Relaxed point defects in ZrTi2O6 (P1)

Each is one defect in a periodic cell, named by the atoms that it adds and removes. Nearby atoms may have rearranged, and its site needn't be the most stable one. Unless it was free, the lattice is the bulk crystal's, which may come from another functional.

One interstitial S atom (O96STi32Zr16, charge +6), loosely relaxed in r2SCAN:
145
Lattice="9.4365 -5.5436 0.0237 9.449 5.5445 0.0254 0.274 0.0124 14.9991" pbc="T T T"
O 5.878 -1.714 0.83
O 15.29 -1.708 0.842
O 10.57 3.857 0.839
O 10.944 -4.403 0.954
O 15.58 1.08 0.953
O 6.134 1.166 1.005
O 10.918 1.166 0.953
O 10.88 -1.698 1.184
O 8.281 -3.316 1.502
O 8.337 2.277 1.536
O 13.074 2.382 1.555
O 8.517 -0.464 1.716
O 3.779 -0.347 1.7
O 12.863 -2.858 1.788
O 12.913 -0.519 1.838
O 17.87 -0.464 1.751
Ti 9.205 -2.072 2.422
Ti 9.474 3.499 2.415
Ti 14.64 -2.086 2.496
Ti 4.936 -2.032 2.507
S 11.929 -1.655 2.499
Ti 2.499 0.659 2.495
Ti 7.236 0.758 2.534
Ti 16.646 0.754 2.503
Ti 11.942 1.254 2.535
O 10.979 -2.821 3.227
O 6.017 -0.491 3.243
O 10.979 -0.502 3.188
O 1.228 -0.421 3.229
O 15.38 -0.512 3.258
O 6.116 -3.191 3.355
O 6.173 2.288 3.42
O 10.805 2.435 3.405
O 12.981 -1.71 3.838
O 8.243 -4.382 4.023
O 8.528 -1.752 4.087
O 3.803 -1.713 4.075
O 8.28 1.103 4.075
O 3.459 1.178 4.071
O 12.974 1.219 4.113
O 8.497 3.778 4.088
Zr 4.878 -0.003 4.931
Zr 9.675 -0.055 4.974
Zr 14.326 0.021 4.984
Zr 9.544 5.442 4.958
Ti 7.205 -2.844 5.071
Ti 7.295 2.688 5.124
Ti 12.023 2.776 5.141
Ti 11.967 -2.947 5.243
O 10.912 -4.375 5.818
O 6.27 1.151 5.83
O 10.985 1.189 5.829
O 15.683 1.176 5.838
O 6.032 -1.679 5.909
O 10.745 -1.698 5.919
O 15.406 -1.716 5.863
O 10.745 3.878 5.962
O 13.116 -3.252 6.64
O 8.366 -3.201 6.601
O 13.231 -0.577 6.556
O 3.819 -0.544 6.58
O 8.598 -0.512 6.587
O 8.392 2.322 6.64
O 13.125 2.329 6.643
O 17.936 -0.568 6.652
Ti 4.843 -2.009 7.54
Ti 9.556 -2.036 7.547
Ti 14.324 -1.997 7.568
Zr 2.507 0.601 7.589
Zr 7.249 0.629 7.57
Zr 11.959 0.638 7.58
Zr 16.691 0.683 7.609
Ti 9.569 3.508 7.562
O 6.115 2.388 8.342
O 6.095 -3.151 8.36
O 10.822 -3.174 8.364
O 1.008 -0.439 8.393
O 5.744 -0.417 8.4
O 10.485 -0.44 8.422
O 15.183 -0.419 8.388
O 10.82 2.365 8.377
O 3.635 -1.623 9.06
O 8.367 -1.633 9.065
O 13.1 -1.649 9.08
O 8.388 3.903 9.109
O 8.271 -4.391 9.275
O 3.546 1.138 9.252
O 8.272 1.142 9.276
O 12.998 1.146 9.271
Ti 7.157 -2.762 9.945
Ti 7.176 2.768 9.941
Ti 11.878 -2.762 9.954
Ti 4.814 -0.031 10.03
Ti 9.55 -0.028 10.049
Ti 11.88 2.766 9.952
Ti 18.955 -0.051 10.081
Ti 14.257 -0.018 10.073
O 5.879 -1.631 10.723
O 15.333 -1.627 10.749
O 10.6 -1.652 10.769
O 10.611 3.897 10.758
O 10.725 -4.429 10.909
O 10.711 1.142 10.937
O 5.972 1.17 10.918
O 15.423 1.167 10.941
O 8.067 -3.157 11.588
O 12.784 -3.177 11.613
O 3.746 -0.423 11.616
O 8.479 -0.401 11.647
O 13.19 -0.416 11.637
O 8.071 2.388 11.59
O 12.778 2.37 11.597
O 17.907 -0.411 11.664
Ti 2.479 0.708 12.339
Zr 4.867 -2.206 12.435
Ti 11.951 0.738 12.426
Ti 7.196 0.751 12.375
Ti 16.676 0.752 12.441
Zr 14.337 -2.198 12.458
Zr 9.547 -2.132 12.492
Zr 9.598 3.365 12.477
O 1.336 -0.491 13.246
O 6.099 -0.536 13.209
O 10.802 -0.507 13.319
O 15.472 -0.482 13.277
O 6.158 -3.352 13.517
O 10.858 -3.345 13.538
O 6.16 2.168 13.54
O 10.851 2.167 13.568
O 8.353 -4.364 13.955
O 3.674 1.171 14.002
O 8.341 1.197 13.965
O 13.081 1.196 13.969
O 13.287 -1.667 14.224
O 3.853 -1.633 14.171
O 8.551 3.91 14.215
O 8.617 -1.639 14.295
Ti 12.112 -3.003 14.821
Ti 7.321 -2.88 14.926
Zr 5.127 0.008 14.918
Zr 14.434 0.044 14.915
Zr 9.768 0.193 14.913
Ti 7.4 2.653 14.944
Zr 9.752 -5.46 14.968
Ti 12.069 2.739 14.953

One interstitial S atom (O96STi32Zr16, charge -1, atomic moments summing to 0.8 μB), loosely relaxed in r2SCAN:
145
Lattice="9.4365 -5.5436 0.0237 9.449 5.5445 0.0254 0.274 0.0124 14.9991" pbc="T T T"
Ti 7.135 -2.88 0.024
Ti 11.776 -2.875 0.04
Zr 14.119 0.097 0.061
Ti 11.835 2.675 0.054
O 5.848 -1.75 0.768
O 6.186 1.084 0.847
O 10.915 -4.451 0.925
O 10.558 -1.713 0.874
O 15.26 -1.731 0.856
O 15.673 1.068 0.949
O 10.551 3.774 0.85
O 10.945 1.072 0.96
O 8.344 2.264 1.355
O 13.12 2.223 1.502
O 8.344 -3.252 1.576
O 13.037 -3.253 1.593
O 3.714 -0.502 1.658
O 8.444 -0.455 1.712
O 13.167 -0.483 1.826
O 17.878 -0.497 1.765
Ti 4.852 -2.142 2.384
Ti 7.192 0.782 2.385
Ti 9.515 -2.054 2.457
Ti 14.237 -2.106 2.466
Ti 2.536 0.684 2.48
Ti 16.655 0.694 2.531
Ti 9.502 3.305 2.501
Ti 11.879 0.704 2.588
O 5.974 -0.478 3.062
O 1.276 -0.491 3.18
O 6.11 -3.169 3.304
O 15.431 -0.491 3.297
O 10.637 -0.436 3.326
O 6.166 2.35 3.266
O 10.965 2.427 3.305
O 10.758 -3.178 3.393
O 8.581 1.503 3.685
O 3.836 -1.771 4.044
O 8.18 -4.387 4.1
O 8.45 -1.688 4.098
O 3.462 1.074 4.058
O 12.921 1.127 4.14
O 8.54 3.914 4.082
O 13.268 -1.802 4.176
Zr 4.983 -0.151 4.822
Zr 0.224 0.011 4.846
Ti 7.388 2.602 4.833
Ti 7.189 -2.838 4.975
Ti 11.812 -2.803 4.965
Zr 14.329 -0.073 4.981
Zr 9.355 0.008 4.989
Ti 11.962 2.722 4.983
O 7.082 0.626 5.278
O 10.845 1.189 5.779
O 15.542 1.331 5.793
O 10.95 -4.33 5.852
O 6.003 -1.678 5.891
O 10.654 -1.657 5.888
O 10.764 3.882 5.882
S 5.322 2.004 6.036
O 15.666 -1.132 6.284
O 8.319 -3.178 6.588
O 3.832 -0.501 6.562
O 8.354 2.443 6.56
O 13.042 2.387 6.624
O 12.931 -3.062 6.727
O 13.231 -0.467 6.693
O 18.148 -0.394 6.665
O 8.613 -0.486 6.839
Zr 16.56 0.602 7.417
Ti 9.513 -2.055 7.518
Ti 4.804 -2 7.479
Zr 11.85 0.73 7.514
Zr 7.144 0.833 7.494
Ti 9.562 3.608 7.496
Ti 14.355 -1.815 7.648
Zr 2.517 0.654 7.552
O 6.059 -3.151 8.321
O 10.815 -3.161 8.391
O 1.068 -0.414 8.432
O 5.777 -0.382 8.37
O 10.791 2.427 8.359
O 10.545 -0.448 8.484
O 6.117 2.479 8.534
O 15.196 -0.333 8.617
O 3.653 -1.635 9.058
O 8.411 3.897 9.084
O 8.18 -4.474 9.203
O 8.428 -1.732 9.154
O 13.131 -1.619 9.223
O 3.568 1.138 9.242
O 8.273 1.104 9.224
O 12.934 1.151 9.272
Ti 7.158 -2.841 9.894
Ti 11.87 2.791 9.941
Ti 11.875 -2.762 9.958
Ti 4.851 -0.027 10.034
Ti 9.517 -0.035 10.03
Ti 7.172 2.84 10.029
Ti 18.926 -0.006 10.068
Ti 14.168 0.037 10.158
O 5.886 -1.654 10.707
O 10.622 -1.659 10.807
O 10.603 3.911 10.761
O 10.696 -4.407 10.931
O 15.345 -1.603 10.888
O 6.025 1.143 10.899
O 10.685 1.16 10.94
O 15.357 1.215 11.04
O 8.084 -3.202 11.557
O 12.815 -3.178 11.593
O 3.754 -0.403 11.608
O 8.461 -0.428 11.635
O 8.14 2.352 11.591
O 12.772 2.398 11.585
O 13.141 -0.398 11.717
O 17.886 -0.409 11.656
Zr 4.9 -2.227 12.434
Ti 2.51 0.75 12.402
Ti 7.231 0.734 12.413
Zr 9.566 -2.188 12.494
Ti 16.651 0.748 12.509
Ti 11.879 0.778 12.467
Zr 9.623 3.383 12.488
Zr 14.259 -2.144 12.56
O 6.041 -0.497 13.212
O 1.337 -0.47 13.257
O 10.743 -0.463 13.286
O 15.462 -0.44 13.354
O 6.222 -3.308 13.536
O 10.928 -3.287 13.529
O 6.185 2.235 13.474
O 10.881 2.201 13.577
O 3.666 1.206 13.937
O 8.35 1.187 13.924
O 8.411 -4.349 13.962
O 13.096 1.209 13.954
O 3.828 -1.659 14.155
O 8.559 -1.625 14.226
O 8.535 3.937 14.166
O 13.245 -1.612 14.288
Zr 4.995 0.024 14.907
Ti 7.342 2.731 14.939
Zr 0.3 0.027 14.993
Zr 9.717 0.133 14.977

One interstitial S atom (O96STi32Zr16, charge +1, atomic moments summing to 0.8 μB), loosely relaxed in r2SCAN:
145
Lattice="9.4365 -5.5436 0.0237 9.449 5.5445 0.0254 0.274 0.0124 14.9991" pbc="T T T"
Ti 7.159 2.68 0.044
Ti 7.021 -2.874 0.077
Zr 9.411 0.15 0.074
Ti 11.875 2.715 0.117
O 5.814 -1.717 0.846
O 10.555 -1.719 0.823
O 15.311 -1.735 0.838
O 10.589 3.849 0.846
O 10.886 -4.428 0.9
O 15.656 1.063 0.925
O 6.256 1.072 0.955
O 10.947 1.117 0.977
O 13.059 -3.234 1.531
O 8.4 2.254 1.518
O 8.299 -3.244 1.569
O 13.059 2.33 1.619
O 17.896 -0.464 1.731
O 3.741 -0.422 1.714
O 13.208 -0.445 1.696
O 8.476 -0.46 1.816
Ti 9.545 -2.102 2.429
Ti 2.484 0.745 2.439
Ti 4.82 -2.068 2.492
Ti 14.286 -2.094 2.453
Ti 7.202 0.724 2.542
Ti 11.976 0.7 2.512
Ti 16.681 0.707 2.509
Ti 9.597 3.435 2.466
O 1.268 -0.484 3.184
O 10.753 -0.5 3.25
O 15.43 -0.48 3.227
O 10.806 -3.181 3.35
O 5.976 -0.482 3.264
O 6.116 2.358 3.346
O 6.085 -3.175 3.356
O 10.825 2.357 3.389
O 3.466 1.157 4.035
O 8.191 -4.404 4.077
O 8.529 -1.752 4.115
O 3.784 -1.733 4.108
O 13.237 -1.736 4.077
O 8.221 1.149 4.102
O 12.936 1.143 4.104
O 8.534 3.797 4.07
Ti 7.204 -2.802 4.942
Ti 11.924 -2.801 4.934
Zr 0.182 -0.037 4.861
Zr 4.858 0.01 4.922
Zr 9.639 -0.039 4.904
Zr 14.368 -0.025 4.928
Ti 7.243 2.727 4.966
Ti 11.949 2.702 4.999
O 10.915 -4.342 5.793
O 15.495 -1.662 5.846
O 6.228 1.189 5.815
O 10.944 1.185 5.847
O 15.677 1.213 5.836
O 6.034 -1.651 5.903
O 10.777 -1.65 5.944
O 10.764 3.874 5.902
O 13.107 -3.212 6.534
O 8.382 -3.122 6.611
O 3.846 -0.505 6.618
O 8.622 -0.456 6.643
O 13.309 -0.497 6.615
O 18.027 -0.494 6.622
O 8.382 2.38 6.611
O 13.093 2.356 6.636
Ti 14.268 -2.053 7.435
Ti 4.842 -2.025 7.459
Ti 9.559 -1.976 7.519
Zr 2.486 0.703 7.462
Zr 7.209 0.679 7.522
Zr 16.748 0.757 7.526
Ti 9.575 3.527 7.468
Zr 11.939 0.655 7.557
O 6.132 2.401 8.316
O 6.09 -3.139 8.361
O 10.845 -3.116 8.354
O 1.06 -0.394 8.362
O 5.78 -0.414 8.421
O 15.303 -0.387 8.364
O 10.825 2.397 8.384
O 10.491 -0.368 8.553
O 13.243 -1.751 8.963
O 3.687 -1.667 9.08
O 8.358 -1.584 9.082
O 8.432 3.909 9.089
O 8.305 -4.352 9.242
O 3.569 1.116 9.2
O 12.981 1.094 9.293
O 8.225 1.173 9.283
Ti 11.98 -2.917 9.917
Ti 7.181 -2.735 9.915
Ti 14.418 -0.008 9.937
Ti 7.17 2.821 9.873
Ti 11.9 2.815 9.932
Ti 19.025 -0.003 10.047
Ti 4.841 -0.067 10.054
Ti 9.445 0.09 10.129
O 15.312 -1.615 10.7
O 10.66 3.977 10.732
O 10.368 -1.768 10.844
O 5.871 -1.657 10.762
O 10.797 -4.411 10.862
O 15.485 1.145 10.912
S 11.862 -0.843 11.004
O 5.932 1.166 10.954
O 10.363 1.466 11.155
O 12.899 -3.205 11.59
O 8.06 -3.142 11.569
O 3.744 -0.433 11.618
O 17.942 -0.382 11.63
O 12.767 2.35 11.597
O 7.897 2.48 11.628
O 8.396 -0.391 11.665
O 13.362 -0.357 11.719
Ti 2.514 0.734 12.434
Ti 16.713 0.761 12.43
Zr 9.59 3.309 12.389
Zr 14.457 -2.254 12.482
Zr 4.85 -2.199 12.503
Ti 7.175 0.763 12.462
Ti 11.794 0.911 12.602
Zr 9.425 -2.213 12.731
O 1.319 -0.485 13.209
O 15.574 -0.525 13.246
O 6.034 -0.515 13.255
O 10.671 -0.443 13.368
O 6.157 -3.378 13.547
O 10.967 -3.275 13.469
O 10.888 2.265 13.631
O 6.124 2.103 13.652
O 8.476 -4.213 13.881
O 8.392 1.238 13.922
O 3.619 1.15 13.968
O 13.076 1.209 14.019
O 13.322 -1.666 14.153
O 3.84 -1.632 14.212
O 8.566 3.905 14.176
O 8.442 -1.545 14.341
Zr 9.729 -5.504 14.941
Zr 14.486 0.035 14.918
Ti 12.106 -2.832 14.998
Zr 5.048 0.118 14.961

One interstitial S atom (O96STi32Zr16, charge +3, atomic moments summing to 0.8 μB), loosely relaxed in r2SCAN:
145
Lattice="9.4365 -5.5436 0.0237 9.449 5.5445 0.0254 0.274 0.0124 14.9991" pbc="T T T"
O 10.291 -1.701 0.659
O 5.848 -1.7 0.802
O 15.341 -1.673 0.857
O 10.932 1.133 0.934
O 10.573 3.852 0.853
O 10.993 -4.436 0.966
O 15.627 1.127 0.982
O 6.122 1.173 0.971
O 8.265 -3.213 1.52
O 8.353 -0.347 1.634
O 8.31 2.343 1.551
O 13.031 2.384 1.571
O 3.791 -0.433 1.672
O 13.099 -3.158 1.807
O 17.923 -0.402 1.77
O 13.309 -0.287 1.794
S 11.991 -2.144 2.324
Ti 9.218 -1.822 2.291
Ti 4.889 -2.068 2.448
Ti 2.528 0.526 2.521
Ti 16.742 0.837 2.499
Ti 11.977 0.913 2.502
Ti 9.531 3.453 2.469
Ti 14.661 -1.856 2.562
Ti 7.14 0.851 2.553
O 10.997 -3.027 3.146
O 10.682 -0.409 3.138
O 5.982 -0.442 3.229
O 1.232 -0.491 3.262
O 6.129 -3.135 3.37
O 15.526 -0.416 3.357
O 6.188 2.398 3.408
O 10.843 2.4 3.374
O 8.279 -4.348 4.068
O 3.79 -1.723 4.067
O 8.516 -1.727 4.055
O 3.452 1.113 4.089
O 8.241 1.142 4.093
O 12.942 1.173 4.125
O 8.53 3.792 4.125
O 13.345 -1.778 4.191
Zr 4.898 -0.041 4.947
Zr 9.667 -0.044 4.908
Ti 7.233 -2.817 5.013
Zr 14.307 0.005 5.025
Ti 11.96 2.746 5.024
Zr 9.584 5.491 4.994
Ti 7.302 2.71 5.115
Ti 12.106 -2.861 5.243
O 10.965 -4.355 5.816
O 6.251 1.171 5.834
O 10.955 1.191 5.832
O 15.701 1.192 5.839
O 6.034 -1.677 5.909
O 10.784 -1.692 5.894
O 15.488 -1.673 5.983
O 10.756 3.872 5.957
O 8.389 -3.197 6.604
O 3.832 -0.529 6.615
O 8.592 -0.526 6.59
O 13.112 2.343 6.616
O 13.147 -3.231 6.698
O 13.273 -0.532 6.669
O 17.981 -0.534 6.68
O 8.391 2.336 6.653
Ti 4.818 -2.032 7.509
Ti 9.563 -2.026 7.504
Ti 14.367 -1.982 7.605
Zr 2.488 0.625 7.575
Zr 7.252 0.619 7.558
Zr 11.935 0.685 7.57
Zr 16.673 0.698 7.588
Ti 9.565 3.519 7.561
O 6.087 -3.16 8.358
O 10.827 -3.162 8.356
O 1.023 -0.44 8.415
O 5.758 -0.429 8.407
O 10.493 -0.429 8.415
O 6.117 2.367 8.372
O 10.818 2.382 8.384
O 15.229 -0.428 8.461
O 3.647 -1.651 9.067
O 13.125 -1.665 9.134
O 8.369 -1.648 9.059
O 8.392 3.881 9.121
O 8.262 -4.402 9.271
O 3.537 1.12 9.259
O 8.275 1.132 9.264
O 12.995 1.131 9.283
Ti 7.154 -2.764 9.932
Ti 11.877 -2.774 9.952
Ti 4.816 -0.048 10.027
Ti 9.548 -0.033 10.039
Ti 7.159 2.764 9.968
Ti 11.876 2.773 9.963
Ti 14.237 -0.042 10.098
Ti 18.951 -0.049 10.092
O 5.863 -1.663 10.735
O 10.581 -1.664 10.741
O 15.307 -1.675 10.801
O 10.606 3.89 10.773
O 10.703 -4.426 10.92
O 5.991 1.132 10.903
O 10.71 1.147 10.92
O 15.41 1.135 10.956
O 8.038 -3.178 11.578
O 12.77 -3.171 11.609
O 3.741 -0.425 11.615
O 8.452 -0.408 11.61
O 8.075 2.373 11.594
O 12.776 2.382 11.597
O 13.178 -0.417 11.67
O 17.9 -0.425 11.668
Ti 2.494 0.711 12.373
Ti 7.206 0.744 12.392
Ti 11.94 0.757 12.432
Zr 4.86 -2.217 12.465
Zr 9.529 -2.171 12.461
Zr 14.281 -2.199 12.543
Ti 16.652 0.719 12.459
Zr 9.596 3.349 12.503
O 1.338 -0.512 13.245
O 6.053 -0.526 13.201
O 10.764 -0.505 13.21
O 15.485 -0.527 13.28
O 6.119 -3.407 13.544
O 10.812 -3.387 13.517
O 6.133 2.157 13.552
O 10.844 2.151 13.581
O 8.324 1.204 13.95
O 8.344 -4.376 13.961
O 3.627 1.214 13.955
O 13.073 1.212 13.96
O 8.464 -1.614 14.138
O 3.832 -1.624 14.175
O 8.563 3.917 14.224
O 13.238 -1.641 14.296
Ti 7.325 -2.852 14.938
Ti 11.976 -2.903 14.876
Zr 5.077 0.08 14.878
Zr 9.796 0.16 14.873
Zr 9.761 -5.456 14.966
Zr 14.472 0.134 14.957
Ti 7.392 2.667 14.975
Ti 12.087 2.729 15.018

One interstitial S atom (O96STi32Zr16, charge +5, atomic moments summing to 0.8 μB), loosely relaxed in r2SCAN:
145
Lattice="9.4365 -5.5436 0.0237 9.449 5.5445 0.0254 0.274 0.0124 14.9991" pbc="T T T"
O 5.882 -1.658 0.81
O 15.364 -1.646 0.769
O 10.571 3.864 0.834
O 10.534 -1.716 0.867
O 10.92 -4.402 0.972
O 15.55 1.105 0.954
O 10.943 1.151 0.956
O 6.032 1.337 1.126
O 8.253 -3.327 1.477
O 13.088 2.414 1.534
O 8.332 2.302 1.565
O 12.989 -3.046 1.695
O 17.881 -0.458 1.733
O 3.788 -0.352 1.694
O 8.463 -0.448 1.722
O 13.026 -0.467 1.886
Ti 14.663 -2.278 2.315
Ti 9.236 -2.094 2.318
Ti 9.497 3.532 2.419
Ti 4.96 -2.01 2.488
Ti 2.526 0.684 2.477
Ti 16.605 0.705 2.497
Ti 11.993 1.279 2.525
Ti 7.253 0.786 2.559
S 12.001 -1.583 2.708
O 15.4 -0.596 3.212
O 6.033 -0.494 3.244
O 11.013 -0.461 3.23
O 1.232 -0.401 3.228
O 6.115 -3.204 3.34
O 10.956 -2.825 3.278
O 10.841 2.46 3.387
O 6.17 2.266 3.494
O 13.016 -1.739 3.892
O 8.223 -4.41 4.021
O 8.546 -1.76 4.059
O 3.819 -1.715 4.069
O 8.295 1.1 4.092
O 3.448 1.174 4.098
O 12.998 1.211 4.122
O 8.513 3.772 4.097
Zr 4.9 0.003 4.92
Zr 14.387 -0.008 4.934
Ti 7.247 -2.837 5.024
Zr 9.647 -0.093 5.01
Zr 9.546 5.434 4.957
Ti 7.299 2.688 5.126
Ti 12.028 2.774 5.132
Ti 11.937 -3.01 5.293
O 10.987 1.168 5.812
O 15.687 1.173 5.823
O 10.907 -4.417 5.879
O 6.037 -1.692 5.895
O 10.748 -1.713 5.944
O 15.431 -1.718 5.887
O 6.274 1.146 5.859
O 10.745 3.862 5.961
O 13.267 -0.566 6.532
O 8.376 -3.208 6.589
O 3.836 -0.539 6.564
O 8.575 -0.536 6.614
O 13.115 -3.261 6.67
O 17.933 -0.576 6.655
O 8.398 2.311 6.653
O 13.112 2.34 6.652
Ti 4.863 -2.009 7.497
Ti 9.547 -2.057 7.579
Ti 14.33 -1.987 7.566
Zr 2.542 0.561 7.637
Zr 7.247 0.637 7.593
Zr 11.973 0.619 7.556
Zr 16.683 0.689 7.591
Ti 9.559 3.504 7.573
O 6.09 -3.15 8.35
O 10.827 -3.19 8.376
O 0.996 -0.435 8.392
O 5.748 -0.422 8.408
O 10.48 -0.435 8.414
O 15.195 -0.424 8.399
O 6.111 2.393 8.361
O 10.82 2.357 8.363
O 3.613 -1.585 9.024
O 8.361 -1.643 9.08
O 13.092 -1.631 9.067
O 8.387 3.888 9.125
O 8.269 -4.386 9.257
O 8.27 1.145 9.295
O 12.997 1.149 9.26
O 3.561 1.153 9.279
Ti 11.898 2.778 9.913
Ti 7.136 -2.772 9.951
Ti 11.885 -2.757 9.956
Ti 7.169 2.768 9.966
Ti 4.827 -0.036 10.051
Ti 9.555 -0.024 10.053
Ti 14.25 -0.03 10.074
Ti 18.966 -0.016 10.087
O 5.855 -1.651 10.739
O 10.63 3.918 10.73
O 10.601 -1.639 10.75
O 15.308 -1.65 10.772
O 10.714 -4.396 10.928
O 5.988 1.15 10.931
O 15.435 1.143 10.912
O 10.695 1.165 10.936
O 8.061 -3.172 11.576
O 12.78 -3.147 11.617
O 3.742 -0.402 11.623
O 8.473 -0.411 11.64
O 13.182 -0.404 11.637
O 8.064 2.385 11.632
O 12.776 2.391 11.574
O 17.908 -0.411 11.653
Ti 2.498 0.74 12.389
Ti 7.216 0.731 12.408
Ti 16.662 0.738 12.438
Ti 11.944 0.755 12.411
Zr 9.634 3.373 12.434
Zr 4.831 -2.181 12.473
Zr 9.56 -2.164 12.47
Zr 14.323 -2.204 12.51
O 1.34 -0.494 13.234
O 6.063 -0.519 13.226
O 10.795 -0.505 13.259
O 15.451 -0.479 13.271
O 6.146 -3.348 13.496
O 10.835 -3.368 13.553
O 6.145 2.135 13.581
O 10.849 2.175 13.56
O 8.321 -4.391 13.949
O 13.087 1.234 13.948
O 8.311 1.118 14.04
O 3.634 1.204 13.987
O 8.559 -1.662 14.219
O 3.829 -1.584 14.192
O 13.261 -1.638 14.249
O 8.583 3.893 14.189
Zr 9.751 -5.44 14.946
Ti 7.298 -2.861 14.915
Ti 12.024 -2.899 14.918
Zr 5.104 0.126 14.916
Zr 9.822 0.092 14.942
Zr 14.415 0.065 14.929
Ti 7.462 2.649 14.936
Ti 12.063 2.756 14.945

One interstitial S atom (O96STi32Zr16, charge +6), relaxed in HSE06:
145
Lattice="9.4365 -5.5436 0.0237 9.449 5.5445 0.0254 0.274 0.0124 14.9991" pbc="T T T"
O 5.863 -1.737 0.835
O 10.554 3.844 0.841
O 10.939 -4.41 0.943
O 15.273 -1.73 0.852
O 15.579 1.07 0.941
O 10.91 1.171 0.94
O 6.156 1.135 0.974
O 10.875 -1.707 1.194
O 8.259 -3.301 1.527
O 8.321 2.29 1.547
O 13.056 2.38 1.57
O 8.513 -0.46 1.719
O 3.759 -0.344 1.706
O 12.847 -2.841 1.799
O 12.887 -0.522 1.843
O 17.862 -0.458 1.757
Ti 9.194 -2.065 2.421
Ti 9.455 3.48 2.414
Ti 14.629 -2.076 2.503
Ti 4.931 -2.05 2.517
S 11.914 -1.659 2.501
Ti 2.485 0.652 2.495
Ti 7.222 0.75 2.534
Ti 16.641 0.746 2.498
Ti 11.93 1.252 2.533
O 10.971 -2.811 3.222
O 5.994 -0.479 3.234
O 10.97 -0.505 3.183
O 1.219 -0.411 3.227
O 15.353 -0.499 3.252
O 6.105 -3.181 3.351
O 6.172 2.3 3.393
O 10.799 2.431 3.387
O 12.959 -1.711 3.829
O 8.209 -4.412 4.031
O 8.527 -1.767 4.083
O 3.799 -1.722 4.085
O 8.262 1.081 4.07
O 3.445 1.164 4.069
O 12.96 1.213 4.112
O 8.493 3.764 4.091
Zr 4.861 -0.022 4.934
Zr 9.66 -0.071 4.982
Zr 14.311 0.02 4.991
Zr 9.531 5.423 4.953
Ti 7.194 -2.85 5.079
Ti 7.277 2.681 5.12
Ti 12.011 2.765 5.139
Ti 11.943 -2.959 5.239
O 10.905 -4.382 5.812
O 6.259 1.147 5.815
O 10.978 1.177 5.819
O 15.675 1.173 5.835
O 6.02 -1.695 5.894
O 10.728 -1.709 5.911
O 15.397 -1.722 5.85
O 10.733 3.862 5.945
O 8.351 -3.181 6.607
O 13.09 -3.222 6.632
O 13.244 -0.55 6.581
O 3.829 -0.523 6.609
O 8.598 -0.498 6.608
O 8.372 2.349 6.637
O 13.106 2.355 6.645
O 17.953 -0.545 6.673
Ti 4.842 -2.009 7.551
Ti 9.554 -2.034 7.558
Ti 14.327 -1.99 7.578
Zr 2.499 0.627 7.587
Zr 7.241 0.658 7.56
Zr 11.949 0.66 7.574
Zr 16.688 0.702 7.607
Ti 9.573 3.511 7.564
O 6.121 2.403 8.34
O 10.828 -3.162 8.367
O 6.105 -3.14 8.361
O 1.021 -0.444 8.393
O 5.757 -0.419 8.397
O 10.49 -0.438 8.421
O 15.193 -0.422 8.39
O 10.83 2.379 8.375
O 3.664 -1.66 9.08
O 8.389 -1.666 9.084
O 13.12 -1.679 9.093
O 8.41 3.876 9.121
O 3.555 1.118 9.246
O 8.279 -4.413 9.27
O 8.279 1.124 9.266
O 13.004 1.125 9.266
Ti 7.192 2.768 9.946
Ti 7.169 -2.766 9.953
Ti 11.89 -2.762 9.959
Ti 4.832 -0.028 10.019
Ti 9.567 -0.02 10.043
Ti 11.893 2.76 9.959
Ti 14.277 -0.008 10.07
Ti 9.536 5.497 10.05
O 5.892 -1.645 10.728
O 10.613 -1.663 10.771
O 15.344 -1.64 10.751
O 10.624 3.882 10.76
O 10.754 -4.454 10.896
O 6.005 1.14 10.895
O 10.741 1.116 10.918
O 15.456 1.139 10.923
O 8.089 -3.161 11.589
O 12.803 -3.178 11.611
O 3.761 -0.407 11.619
O 13.206 -0.399 11.64
O 8.093 2.386 11.583
O 12.8 2.367 11.597
O 8.491 -0.387 11.65
O 17.924 -0.394 11.667
Ti 2.495 0.713 12.334
Zr 4.867 -2.172 12.437
Ti 11.971 0.746 12.429
Ti 7.207 0.759 12.372
Ti 16.698 0.76 12.45
Zr 14.334 -2.161 12.459
Zr 9.55 -2.1 12.492
Zr 9.599 3.396 12.475
O 1.335 -0.459 13.246
O 6.088 -0.496 13.213
O 10.792 -0.473 13.317
O 15.466 -0.446 13.285
O 6.19 -3.303 13.489
O 10.886 -3.304 13.519
O 6.191 2.219 13.504
O 10.876 2.207 13.542
O 8.354 -4.378 13.974
O 3.681 1.168 14.019
O 8.344 1.194 13.975
O 13.08 1.183 13.984
O 13.288 -1.673 14.226
O 3.85 -1.647 14.179
O 8.551 3.897 14.218
O 8.619 -1.651 14.3
Ti 12.116 -3.016 14.816
Ti 7.315 -2.887 14.924
Zr 5.116 -0.023 14.942
Zr 14.425 0.023 14.926
Zr 9.756 0.182 14.92
Ti 7.391 2.648 14.927
Ti 12.056 2.735 14.946
Zr 9.75 -5.485 14.979
